Relaxed structures: Ta3Zn on amorphous Al2O3

The learned potential PET-MAD made the oxide and the electrode by melting and quenching. DFT then relaxed the atoms toward forces of 0.1 eV/Å.

A periodic stack of oxide and electrode (Al58O87Ta53Zn17), relaxed in r2SCAN:
215
Lattice="10.5 0 0 0 10.5 0 0 0 28.1169" pbc="T T T"
O 8.914 2.204 0.23
O 0.861 6.54 0.322
Al 1.622 2.86 0.378
O 6.494 6.443 0.428
O 8.865 8.126 0.444
O 4.42 10.023 0.419
O 9.09 5.61 0.473
Al 8.479 9.929 0.513
O 3.428 2.383 0.625
Al 4.738 1.158 0.706
O 1.831 9.26 1.035
O 0.251 3.815 1.06
Al 5.157 5.532 1.112
Al 7.451 7.563 1.338
O 1.085 1.321 1.367
O 3.546 6.159 1.442
O 6.944 9.18 1.539
Al 10.498 5.454 1.644
O 8.558 0.406 2.036
Al 9.073 2.109 1.987
O 5.782 1.233 2.134
O 7.768 3.233 2.557
O 5.758 4.805 2.57
Al 2.051 9.328 2.744
Al 6.898 10.387 2.804
O 1.167 6.023 2.877
Al 2.849 6.303 3.038
O 7.365 6.831 2.962
Al 1.064 1.147 3.128
Al 7.667 4.971 3.091
O 9.419 5.343 3.219
O 10.22 2.312 3.338
Al 6.355 2.406 3.322
O 2.744 0.328 3.396
O 0.445 9.902 3.407
O 2.779 7.975 3.675
O 3.34 4.996 4.108
O 6.099 9.217 4.116
O 7.195 1.088 4.195
Al 5.161 4.762 4.266
Al 0.136 5.998 4.322
Al 6.595 7.522 4.378
O 5.128 2.995 4.459
O 7.101 4.641 4.75
O 5.266 6.46 4.901
O 1.482 1.858 4.961
Al 0.082 2.912 4.965
Al 0.102 9.342 5.035
O 0.409 7.57 5.107
Al 2.653 0.596 5.172
O 0.775 4.574 5.269
Al 2.441 8.083 5.493
Al 5.349 9.888 5.636
O 4.293 0.815 5.742
Al 2.534 4.792 5.73
Al 7.889 1.114 5.816
O 9.072 2.601 5.808
O 1.728 9.681 5.76
O 9.19 10.069 5.785
O 7.513 7.551 5.881
Al 7.786 3.823 6.144
O 4.194 8.608 6.085
Al 4.891 2.469 6.236
O 2.812 6.499 6.23
O 6.708 2.447 6.505
Al 4.55 6.921 6.482
O 3.776 3.866 6.561
O 6.811 10.266 6.562
Al 8.062 9.042 6.691
O 8.106 5.017 7.33
Al 7.414 6.591 7.57
O 5.637 6.482 7.743
O 8.278 8.073 8.115
Zn 5.999 2.212 8.671
Ta 3.812 3.79 8.836
Zn 9.505 1.54 8.983
Zn 1.984 5.758 9.035
Zn 1.239 0.384 9.275
Zn 7.795 4.264 9.271
Zn 3.125 8.953 9.325
Zn 0.669 8.221 9.672
Ta 1.289 3.159 9.788
Ta 5.162 5.98 9.811
Ta 3.745 1.37 9.872
Ta 8.005 8.508 10.082
Zn 10.239 5.417 10.294
Ta 6.949 0.582 10.557
Ta 5.23 8.575 10.898
Ta 9.586 0.074 11.205
Ta 9.064 2.959 11.238
Ta 5.957 3.343 11.237
Ta 7.708 6.08 11.314
Ta 2.691 6.761 11.431
Ta 2.014 9.569 11.732
Ta 3.268 4.064 11.791
Ta 9.899 7.616 11.91
Ta 1.59 1.841 12.051
Ta 4.603 0.614 12.331
Ta 5.594 5.958 12.882
Ta 0.336 4.809 12.983
Ta 7.046 8.895 12.962
Ta 7.285 1.262 13.171
Ta 7.776 4.049 13.432
Ta 4.061 8.401 13.357
Ta 9.925 2.11 13.749
Ta 1.223 7.703 13.759
Ta 9.792 9.785 13.763
Ta 4.99 3.042 14.087
Ta 2.053 0.041 14.227
Ta 3.24 5.707 14.154
Ta 8.682 6.814 14.375
Ta 2.045 3.095 14.803
Ta 5.049 0.091 15.008
Ta 5.732 7.505 15.515
Ta 9.508 4.068 15.744
Ta 6.539 4.806 15.726
Ta 7.808 9.496 15.714
Ta 0.86 5.994 15.771
Ta 7.269 1.923 15.986
Ta 2.963 8.267 15.973
Ta 0.114 8.907 16.249
Ta 10.082 1.192 16.294
Ta 2.539 0.678 16.705
Ta 3.617 5.391 16.722
Ta 4.678 2.742 17.01
Ta 8.392 6.632 17.131
Ta 1.416 3.139 17.466
Ta 5.339 10.299 17.643
Ta 7.961 3.638 18.019
Zn 1.817 6.868 18.221
Zn 4.365 7.704 18.218
Ta 8.247 10.474 18.25
Zn 10.388 5.225 18.333
Ta 5.8 5.345 18.281
Zn 6.808 8.15 18.605
Zn 2.335 9.249 18.647
Zn 0.531 0.423 18.7
Ta 10.095 8.14 18.946
Zn 3.264 1.656 19.052
Ta 6.297 1.835 19.145
Ta 3.159 4.549 19.218
Zn 0.554 3.144 19.911
Zn 9.111 1.702 19.998
O 5.162 4.902 20.411
Al 7.043 5.16 20.609
O 10.024 7.385 20.83
O 2.658 5.619 20.87
O 5.873 1.806 21.101
Al 1.094 6.487 21.308
O 7.148 6.727 21.447
Al 6.885 0.245 21.613
O 7.769 3.933 21.679
Al 4.191 5.18 21.917
Al 8.613 7.689 21.852
O 7.625 9.133 21.862
Al 9.54 3.712 21.998
O 0.336 5.031 22.246
Al 6.023 8.068 22.265
O 5.341 9.796 22.365
Al 6.36 2.882 22.461
O 4.453 6.901 22.492
O 1.58 7.519 22.701
O 7.471 1.404 22.933
O 3.086 4.179 23.013
O 5.684 4.54 23.021
O 9.244 7.319 23.472
Al 4.628 0.228 23.64
O 4.992 2.04 23.586
O 9.485 3.188 23.644
Al 1.408 4.585 23.643
Al 3.044 7.058 23.701
O 6.58 7.518 23.858
O 2.938 0.687 24.058
Al 3.235 2.65 24.078
Al 5.859 5.904 24.151
Al 8.495 1.932 24.257
Al 0.347 7.395 24.273
O 1.527 3.035 24.49
O 1.593 6.09 24.606
O 3.381 8.569 24.678
O 0.584 9.156 24.822
O 4.303 6.207 24.942
Al 8.094 7.393 24.899
Al 2.208 9.871 25.02
O 5.455 0.153 25.233
O 9.767 1.103 25.192
O 8.139 9.185 25.381
Al 5.503 1.926 25.488
O 7.248 2.23 25.501
O 7.099 5.865 25.521
Al 0.316 2.562 25.677
O 4.032 2.92 25.662
Al 9.719 9.918 25.754
O 9.688 7.15 25.911
Al 4.364 7.645 25.911
Al 6.618 9.706 26.19
O 10.044 3.933 26.333
O 5.807 8.252 26.539
O 2.25 10.043 26.769
O 1.177 1.866 27.076
Al 6.673 5.33 27.123
Al 7.401 2.099 27.346
Al 3.979 3.402 27.346
O 3.248 7.466 27.279
O 7.395 0.228 27.421
O 5.546 2.041 27.431
O 7.5 3.903 27.531
O 10.012 10.082 27.514
O 5.007 4.802 27.629
Al 9.837 6.962 27.636
O 2.446 4.345 27.651
Al 9.29 3.929 27.856
Al 1.066 0.275 27.995
Al 2.478 6.048 28.021
Al 3.128 9.104 27.984

A periodic stack of oxide and electrode (Al58O87Ta53Zn17), relaxed in r2SCAN:
215
Lattice="10.5 0 0 0 10.5 0 0 0 27.6929" pbc="T T T"
O 10.201 1.154 0.121
O 2.455 10.002 0.25
O 7.41 2.79 0.33
O 7.031 7.836 0.353
Al 2.402 8.147 0.562
O 2.631 1.948 0.699
Al 0.697 10.241 0.811
Al 8.536 1.487 0.862
O 4.282 8.196 0.871
Al 7.119 4.594 1.143
O 5.339 3.976 1.165
O 0.413 3.431 1.343
Al 1.568 4.905 1.342
O 2.455 6.571 1.438
O 0.852 8.587 1.55
O 0.032 5.729 1.94
Al 7.341 7.681 2.095
Al 2.825 1.011 2.222
O 6.724 6.052 2.262
O 1.097 0.691 2.492
O 8.815 1.124 2.503
O 8.075 4.109 2.528
Al 9.811 4.19 2.489
Al 4.594 8.647 2.537
Al 4.329 3.855 2.619
Al 0.111 7.365 2.571
O 2.74 4.602 2.786
O 6.314 8.979 2.829
O 8.909 7.824 2.922
O 4.017 2.15 3.072
Al 2.796 6.348 3.127
O 3.585 9.992 3.14
Al 10.228 1.404 3.449
O 4.201 7.256 3.65
O 1.367 7.066 3.843
O 10.187 3.18 3.894
Al 7.135 5.127 3.866
O 5.184 4.53 4.046
Al 6.574 9.795 4.446
O 9.161 5.707 4.468
O 6.354 1.032 4.601
Al 4.748 1.763 4.632
O 6.874 6.749 4.778
Al 8.6 7.405 4.763
Al 3.462 9.729 5.021
O 10.177 0.668 5.052
O 7.609 3.882 5.143
Al 9.39 4.128 5.212
Al 5.23 7.234 5.199
O 5.135 9.042 5.242
O 7.986 9.163 5.172
O 3.486 0.918 5.483
Al 1.24 7.485 5.564
O 10.097 8.091 5.554
Al 7.042 2.347 5.783
Al 4.478 4.4 5.799
O 2.362 8.763 5.863
Al 9.516 9.734 5.859
O 5.309 2.821 5.978
O 2.871 3.696 6.169
O 4.62 6.07 6.378
O 10.383 3.607 6.522
O 1.478 6.084 6.517
Al 10.093 1.655 6.675
O 8.343 1.817 6.688
Al 2.953 1.975 6.886
O 1.287 1.603 7.143
Al 1.38 4.425 7.128
O 9.818 10.331 7.453
Zn 7.251 5.302 7.877
Zn 1.778 6.799 8.517
Zn 2.784 9.125 8.459
Zn 9.7 6.511 8.604
Ta 4.747 6.448 8.709
Zn 4.052 0.969 8.952
Zn 1.313 1.931 9.108
Zn 3.404 3.431 9.157
Ta 9.889 10.134 9.434
Ta 7.331 7.376 9.475
Zn 8.711 4.479 9.702
Ta 5.2 9.149 9.77
Zn 6.521 1.138 9.887
Ta 0.881 4.884 10.095
Ta 6.063 4.35 10.169
Ta 9.314 1.975 10.435
Ta 2.134 10.327 10.82
Ta 2.909 7.559 10.852
Ta 10.491 8.033 10.934
Ta 3.519 4.953 11.298
Ta 7.794 9.375 11.401
Ta 4.392 2.156 11.574
Ta 1.497 2.787 11.613
Ta 5.631 7.009 11.569
Ta 8.387 6.343 11.854
Ta 7.282 1.568 12.417
Ta 9.331 3.849 12.35
Ta 4.481 9.688 12.401
Ta 10.202 0.393 12.489
Ta 1.024 5.823 12.847
Ta 5.77 4.349 12.893
Ta 1.705 8.772 13.135
Ta 2.473 0.956 13.449
Ta 9.451 8.37 13.661
Ta 3.178 3.657 13.796
Ta 3.874 6.729 13.894
Ta 6.446 9.09 14.156
Ta 5.321 1.547 14.349
Ta 0.351 2.68 14.343
Ta 6.98 6.436 14.306
Ta 7.727 3.534 14.661
Ta 9.613 5.63 15.001
Ta 8.248 0.774 15.1
Ta 3.653 9.441 15.191
Ta 0.522 10.439 15.437
Ta 1.168 7.67 15.587
Ta 1.666 4.898 15.725
Ta 4.953 4.653 15.8
Ta 3.138 1.742 16.127
Ta 8.536 8.348 16.205
Ta 5.598 7.44 16.536
Ta 9.579 3.118 16.738
Ta 5.941 10.26 16.83
Ta 6.447 2.561 16.901
Ta 7.618 5.405 16.981
Ta 2.99 6.723 17.537
Ta 10.479 6.269 17.73
Ta 2.981 9.905 17.679
Ta 8.523 0.645 17.783
Zn 0.93 1.429 17.831
Ta 2.941 3.992 17.81
Zn 0.1 9.08 17.84
Zn 4.554 1.665 18.501
Ta 5.317 4.9 18.715
Ta 7.867 7.763 18.733
Zn 7.889 3.189 18.942
Zn 4.902 8.321 18.896
Zn 0.209 3.876 19.174
Zn 8.586 5.448 19.616
Zn 1.967 8.076 19.611
Al 3.43 0.449 20.49
O 7.796 8.655 20.647
O 2.076 9.803 20.615
O 4.811 1.787 20.666
O 7.605 0.857 20.877
O 4.966 4.459 20.874
Al 8.961 2.282 21.123
O 10.382 3.435 21.145
O 10.016 0.808 21.19
O 2.464 1.867 21.323
O 4.783 9.948 21.383
Al 8.696 10.011 21.351
Al 5.985 0.795 21.511
Al 3.919 3.078 21.513
Al 7.639 7.042 21.494
O 5.768 7.141 21.72
Al 0.822 10.278 21.679
O 10.187 8.918 21.873
Al 1.325 3.05 21.985
O 2.581 4.306 22.13
Al 5.681 5.43 22.134
O 7.422 5.223 22.228
Al 4.658 8.419 22.256
O 3.024 8.037 22.64
O 8.509 2.588 22.94
O 6.209 1.304 23.163
O 8.13 7.507 23.208
O 8.317 10.043 23.179
O 4.253 2.943 23.368
Al 8.371 4.309 23.387
O 1.354 10.442 23.407
Al 9.479 8.629 23.453
O 0.98 2.698 23.719
Al 3.428 4.484 23.662
O 4.949 5.409 23.789
Al 1.987 8.758 23.807
O 5.504 8.896 23.803
Al 7.929 1.144 23.933
O 9.824 4.928 24.181
O 0.402 8.115 24.386
Al 7.032 8.239 24.403
Al 5.287 2.029 24.549
Al 0.805 1.166 24.612
Al 0.704 4.078 24.787
O 7.505 4.485 24.946
O 2.29 4.946 24.923
O 9.578 0.838 25.013
Al 4.43 9.613 25.021
O 2.896 8.964 25.237
O 4.156 0.829 25.31
O 6.838 1.223 25.436
Al 5.858 5.197 25.398
O 6.609 6.93 25.583
O 8.284 8.819 25.587
O 5.27 3.47 25.898
Al 8.983 4.823 26.007
O 1.699 1.603 26.091
Al 0.366 7.771 26.12
O 10.367 3.673 26.313
O 9.605 6.564 26.34
O 5.489 9.238 26.394
Al 9.171 10.28 26.392
Al 2.816 5.668 26.52
O 4.548 6.119 26.583
Al 7.994 7.155 26.732
Al 6.319 0.243 26.819
O 1.87 7.167 26.79
Al 3.187 0.944 26.974
O 10.487 9.274 26.97
Al 5.373 7.644 27.218
O 7.78 5.348 27.363
Al 0.996 2.662 27.514
Al 5.679 2.826 27.524
O 2.174 4.378 27.485
O 7.877 0.104 27.609
O 5.053 1.18 27.658

A periodic stack of oxide and electrode (Al58O87Ta53Zn17), relaxed in r2SCAN:
215
Lattice="10.5 0 0 0 10.5 0 0 0 28.4978" pbc="T T T"
O 8.257 8.441 0.148
O 5.995 0.043 0.348
O 0.563 0.696 0.296
O 5.626 7.425 0.42
O 8.194 1.893 0.543
Al 6.367 5.886 0.708
Al 6.551 8.871 0.712
Al 9.342 7.231 0.869
Al 9.718 1.375 1.2
Al 2.022 1.359 1.317
Al 3.322 5.977 1.329
O 4.886 4.993 1.419
Al 1.896 8.707 1.465
O 7.891 6.393 1.678
Al 7.01 0.851 1.792
O 0.376 7.693 1.781
O 2.993 2.704 2.011
O 5.896 2.135 2.209
O 3.111 7.584 2.239
Al 4.68 3.325 2.317
O 2.049 5.167 2.342
O 2.174 10.289 2.274
O 0.48 2.006 2.413
O 6.824 9.506 2.355
O 8.788 0.684 2.565
Al 0.935 6.389 2.993
O 9.902 5.605 3.338
Al 8.156 5.95 3.321
Al 2.253 3.49 3.451
Al 9.984 1.183 3.737
O 4.006 4.001 3.854
O 7.79 4.328 3.937
Al 2.157 0.113 4.043
Al 6.788 8.901 4.002
Al 3.468 7.726 4.092
O 5.332 7.879 4.23
O 7.911 7.403 4.281
O 2.538 1.786 4.441
O 1.582 7.26 4.366
Al 9.72 4.252 4.524
O 0.437 10.426 4.59
O 1.063 4.154 4.698
O 3.193 9.402 4.749
O 9.601 2.467 4.824
O 7.073 10.267 5.02
Al 4.23 4.702 5.427
O 3.749 6.4 5.364
O 5.306 2.059 5.67
Al 7.297 4.128 5.677
Al 3.613 1.94 5.889
O 5.871 5.154 5.901
O 8.817 5.216 5.95
Al 5.379 7.078 5.871
Al 8.437 7.006 5.979
Al 6.628 1.028 6.13
Al 1.095 7.245 6.085
O 9.91 7.937 6.094
Al 0.018 9.64 6.213
O 3.167 3.639 6.423
O 7.696 2.552 6.478
Al 1.424 4.101 6.481
Al 9.42 2.054 6.599
Al 3.25 9.494 6.625
O 6.931 7.518 6.719
O 1.585 8.848 6.728
O 9.511 0.338 6.941
O 4.648 8.447 6.891
O 3.208 0.671 6.969
O 1.307 5.776 6.964
O 0.32 2.939 7.174
O 6.581 0.076 7.705
Al 6.137 8.649 7.949
Zn 3.804 3.395 8.932
Zn 1.969 5.918 8.881
Zn 0.354 2.12 9.056
Ta 8.206 10.22 9.27
Zn 4.816 6.188 9.403
Ta 5.353 0.4 9.46
Zn 8.329 2.545 9.859
Zn 9.139 7.606 9.879
Zn 0.463 9.446 9.862
Ta 3.554 8.522 10.138
Ta 2.685 1.041 10.208
Zn 8.196 5.262 10.175
Ta 6.548 8.345 10.554
Ta 3.141 4.831 10.999
Ta 0.22 3.997 11.095
Ta 5.098 2.703 11.242
Ta 1.018 6.963 11.16
Ta 10.133 1.177 11.446
Ta 7.149 0.73 11.623
Ta 5.997 5.949 11.848
Ta 1.752 9.678 12.15
Ta 4.429 10.328 12.054
Ta 7.646 3.537 12.212
Ta 9.273 9.107 12.208
Ta 9.148 6.056 12.599
Ta 3.556 7.308 12.739
Ta 2.461 2.071 12.788
Ta 1.542 4.947 13.243
Ta 6.41 8.835 13.269
Ta 4.443 4.422 13.454
Ta 10.106 2.904 13.649
Ta 0.76 7.687 13.769
Ta 8.161 0.63 14.246
Ta 5.295 1.607 14.165
Zn 7.163 5.498 14.23
Ta 0.321 0.052 14.508
Ta 3.142 9.637 14.721
Zn 7.656 3.271 14.828
Ta 8.527 7.931 14.944
Ta 5.275 7.019 15.148
Ta 10.2 5.298 15.418
Ta 2.727 6.238 15.359
Ta 2.151 2.955 15.471
Ta 6.022 9.84 15.781
Ta 4.944 3.832 16.047
Ta 9.838 2.272 16.339
Ta 0.803 8.178 16.327
Ta 7.077 1.802 16.829
Ta 8.979 9.896 16.84
Ta 7.249 5.079 16.884
Ta 4.152 1.094 17.147
Ta 1.393 0.348 17.235
Ta 3.622 8.472 17.297
Ta 6.724 7.785 17.363
Ta 1.411 5.566 17.654
Ta 9.286 6.76 17.696
Ta 4.553 5.78 17.942
Zn 3.176 3.424 18.232
Zn 0.809 2.912 18.456
Ta 6.256 10.442 18.576
Zn 8.792 3.741 18.673
Ta 5.828 3.17 18.839
Ta 9.187 1.019 18.948
Ta 0.648 8.631 19.115
Zn 8.276 8.735 19.193
Zn 6.937 5.963 19.45
Zn 5.14 8.15 19.464
Ta 2.719 6.901 19.644
Ta 2.963 10 19.58
Zn 10.497 5.656 19.886
O 6.28 3.193 21.034
Al 7.853 2.217 21.12
O 9.367 0.781 21.231
O 0.118 8.976 21.182
Al 8.05 10.048 21.212
O 2.228 0.203 21.302
O 6.851 6.058 21.625
O 9.662 6.156 21.671
O 2.938 6.381 21.685
Al 0.487 0.189 21.813
Al 3.394 8.199 21.847
O 4.422 1.277 21.902
O 7.033 0.723 22.086
O 0.931 2.04 22.076
Al 8.268 5.176 22.142
O 5.198 8.762 22.078
Al 2.684 1.727 22.217
Al 5.01 2.919 22.187
O 3.31 3.516 22.158
O 8.805 3.458 22.202
Al 9.76 7.839 22.179
O 8.095 8.558 22.33
Al 6.548 7.619 22.366
Al 5.478 0.016 22.484
Al 2.619 5.025 22.764
Al 10.443 3.155 22.918
O 0.868 4.726 23.252
O 2.944 8.166 23.624
O 0.604 10.164 23.552
O 0.072 7.534 23.775
O 8.423 5.641 23.898
O 2.739 1.395 24.013
O 5.249 2.849 23.958
O 5.953 7.246 24.044
O 3.674 5.433 24.233
Al 10.232 5.847 24.165
O 5.192 10.465 24.195
O 10.48 2.447 24.53
Al 4.162 7.155 24.518
Al 1.338 8.628 24.488
Al 1.187 0.895 24.735
Al 4.317 1.47 24.879
Al 7.101 6.234 25.004
Al 4.728 4.155 25.068
O 6.026 5.083 25.652
Al 5.366 9.572 25.738
O 1.768 9.855 25.712
O 10.338 5.164 25.8
O 3.711 2.983 25.922
O 1.655 7.147 25.994
O 4.251 8.11 26.046
Al 0.032 3.227 26.141
O 8.196 6.821 26.283
O 6.924 9.235 26.288
O 4.555 0.484 26.42
O 1.096 1.603 26.472
Al 8.403 8.597 26.84
O 9.904 9.418 26.766
O 8.957 3.467 26.93
Al 2.496 2.583 27.093
Al 8.845 5.322 27.105
Al 1.129 5.788 27.134
Al 2.82 7.87 27.115
O 1.409 3.976 27.229
Al 0.87 10.211 27.254
O 5.901 2.591 27.636
Al 7.494 3.083 27.926
Al 4.974 1.195 27.968
O 7.408 4.875 28.196
O 10.085 6.122 28.168
O 2.644 6.37 28.199
O 2.065 9.046 28.232
O 3.172 1.539 28.358

A periodic stack of oxide and electrode (Al58O87Ta53Zn17), relaxed in r2SCAN:
215
Lattice="10.5 0 0 0 10.5 0 0 0 27.4577" pbc="T T T"
O 6.352 5.796 0.04
O 8.315 0.259 0.228
Al 7.78 6.785 0.324
Al 4.983 4.863 0.447
O 5.332 3.105 0.796
O 3.356 5.189 1.035
O 4.637 0.554 1.169
Al 0.884 2.042 1.303
O 0.698 6.354 1.265
Al 2.264 7.481 1.252
O 7.037 8.329 1.309
O 3.905 8.451 1.25
Al 2.985 10.071 1.359
Al 6.981 2.989 1.492
O 1.488 3.645 1.46
Al 8.648 0.52 1.915
O 8.533 6.543 1.981
O 1.58 9.038 2.029
O 2.228 1.124 2.074
Al 5.435 8.126 2.061
O 7.115 1.372 2.313
O 9.959 1.695 2.347
Al 2.223 4.92 2.508
O 9.247 9.547 2.549
O 7.045 4.235 2.605
Al 5.542 0.65 2.691
Al 10.117 6.136 2.657
O 2.683 6.643 2.85
Al 8.207 8.143 2.82
O 5.656 6.763 3.101
O 5.579 9.501 3.266
Al 2.905 2.132 3.405
O 3.349 3.859 3.469
Al 0.456 9 3.478
O 0.622 5.03 3.63
Al 6.62 5.448 3.723
O 4.437 1.38 3.819
O 9.829 7.533 3.767
Al 10.448 1.511 4.048
O 1.499 2.199 4.473
Al 2.956 7.143 4.472
O 0.277 10.377 4.544
O 7.521 8.33 4.552
O 1.582 8.185 4.762
O 7.945 5.793 4.946
Al 5.833 8.781 4.908
Al 3.96 4.304 5.117
O 5.633 4.82 5.124
O 9.144 1.597 5.155
O 4.194 8.096 5.241
Al 0.964 5.11 5.388
O 2.719 5.6 5.381
Al 8.844 7.33 5.452
Al 4.718 1.253 5.665
O 6.283 1.954 5.65
O 3.09 0.454 5.903
O 3.626 2.842 6.053
O 10.476 6.39 6.127
Al 9.876 0.116 6.217
O 5.408 9.962 6.238
Al 1.998 1.917 6.252
Al 7.841 1.965 6.281
Al 7.017 5.031 6.348
Al 0.762 7.982 6.332
O 9.707 8.8 6.296
O 0.849 3.725 6.477
Al 3.51 9.332 6.452
O 8.27 3.67 6.772
O 0.716 0.987 7.109
O 8.536 0.68 7.333
O 2.067 8.591 7.301
Al 9.962 3.801 7.623
Zn 4.951 2.72 8.189
Zn 6.874 6.803 8.165
Zn 4.958 5.194 8.385
Ta 5.359 9.578 8.455
Ta 2.309 3.786 9.047
Ta 7.377 3.796 8.989
Ta 0.984 1.253 9.227
Ta 2.703 9.1 9.183
Ta 8.739 1.014 9.315
Zn 9.273 6.215 9.262
Ta 3.597 1.145 9.888
Ta 6.248 1.239 10.045
Ta 4.703 7.226 10.028
Ta 7.45 8.637 10
Ta 10.108 3.708 10.17
Ta 10.381 9.442 10.466
Ta 4.729 3.773 10.719
Ta 1.562 5.653 10.966
Ta 6.975 5.696 11.017
Ta 4.814 9.552 11.458
Ta 7.748 2.97 11.606
Zn 2.34 8.061 11.619
Ta 2.105 2.947 11.721
Ta 9.176 7.266 11.774
Ta 10.169 1.504 12.049
Ta 2.193 0.138 12.117
Ta 7.886 10.369 12.17
Ta 4.176 6.048 12.366
Ta 5.188 1.586 12.585
Ta 10.14 4.376 12.798
Ta 6.482 7.884 12.755
Zn 10.399 9.549 13.042
Zn 5.888 4.066 13.263
Ta 0.666 7.088 13.681
Ta 2.176 4.913 13.928
Ta 7.803 5.72 13.942
Ta 3.742 8.284 13.984
Ta 8.144 2.456 14.346
Ta 1.022 2.352 14.478
Ta 6.28 10.242 14.491
Zn 3.531 0.433 14.555
Ta 8.732 8.265 14.615
Ta 3.998 2.978 14.938
Ta 4.674 5.805 15.083
Ta 9.671 0.394 15.266
Ta 1.446 9.418 15.335
Ta 10.136 5.066 15.47
Zn 6.262 7.817 15.596
Ta 6.525 3.924 16.121
Ta 2.046 6.844 16.291
Ta 5.55 1.212 16.612
Ta 4.262 9.185 16.583
Ta 2.104 4.085 16.665
Ta 2.103 1.215 16.855
Ta 9.587 2.705 16.914
Ta 7.931 6.302 16.902
Ta 7.79 9.868 16.906
Ta 9.985 8.084 17.148
Ta 5.205 5.748 17.724
Zn 4.253 3.114 17.941
Zn 1.873 9.188 17.974
Ta 10.332 0.358 18.274
Ta 10.341 5.52 18.274
Zn 7.786 4.111 18.473
Ta 6.36 8.179 18.642
Zn 4.077 0.228 18.712
Zn 7.715 1.457 18.709
Zn 3.599 7.591 18.703
Zn 0.995 2.996 18.785
Zn 2.772 5.26 18.889
O 9.742 5.969 20.102
Al 10.22 7.826 20.097
O 0.272 0.612 20.352
O 6.617 8.209 20.52
O 3.292 0.413 20.562
Al 1.693 10.077 20.723
O 1.469 8.278 20.791
O 8.11 1.708 20.886
Al 9.8 1.721 21.314
O 5.328 2.818 21.361
O 9.276 8.365 21.438
Al 3.916 1.709 21.518
O 0.064 3.349 21.537
Al 9.637 4.97 21.547
Al 7.053 2.756 21.767
O 0.977 5.787 21.85
O 2.941 3.158 21.882
O 7.978 4.247 21.85
Al 2.307 7.133 21.948
Al 7.641 8.524 21.925
Al 1.552 4.144 22.215
Al 4.45 4.222 22.23
O 3.479 5.752 22.332
O 3.951 8.228 22.271
O 5.836 5.336 22.486
O 1.827 10.328 22.576
Al 4.925 6.834 22.841
O 9.74 0.993 22.993
O 7.257 9.839 22.963
O 4.326 0.818 23.051
O 9.268 5.814 23.133
Al 3.457 9.721 23.07
Al 7.51 5.472 23.167
O 6.981 7.332 23.293
O 6.915 2.025 23.456
Al 8.07 0.66 23.602
O 1.665 7.528 23.572
Al 0.392 6.244 23.718
Al 0.712 0.424 23.791
O 1.073 4.494 23.882
O 4.695 3.555 23.95
Al 5.254 1.887 24.136
O 5.054 6.668 24.707
O 3.334 9.23 24.747
O 1.313 1.84 24.762
O 7.091 4.819 24.921
Al 5.235 4.9 25.013
Al 6.502 7.719 25.024
Al 0.608 3.445 25.156
O 8.291 0.455 25.347
O 0.137 6.98 25.32
Al 1.584 8.218 25.262
O 0.844 9.922 25.255
O 9.405 3.112 25.482
O 4.921 1.211 25.789
O 5.91 9.262 25.855
Al 4.301 9.962 25.966
Al 8.268 4.313 26.225
O 7.851 7.903 26.239
Al 1.602 0.843 26.252
O 4.207 4.45 26.35
O 1.126 4.572 26.449
Al 7.605 9.674 26.479
Al 8.959 1.636 26.582
Al 0.38 6.198 26.889
O 1.915 7.489 26.914
O 9.075 5.647 27.029
O 2.862 10.312 27.025
O 2.723 2.316 27.051
O 0.207 1.436 27.235
Al 2.547 4.08 27.323
Al 4.399 1.854 27.398
O 7.936 2.952 27.429
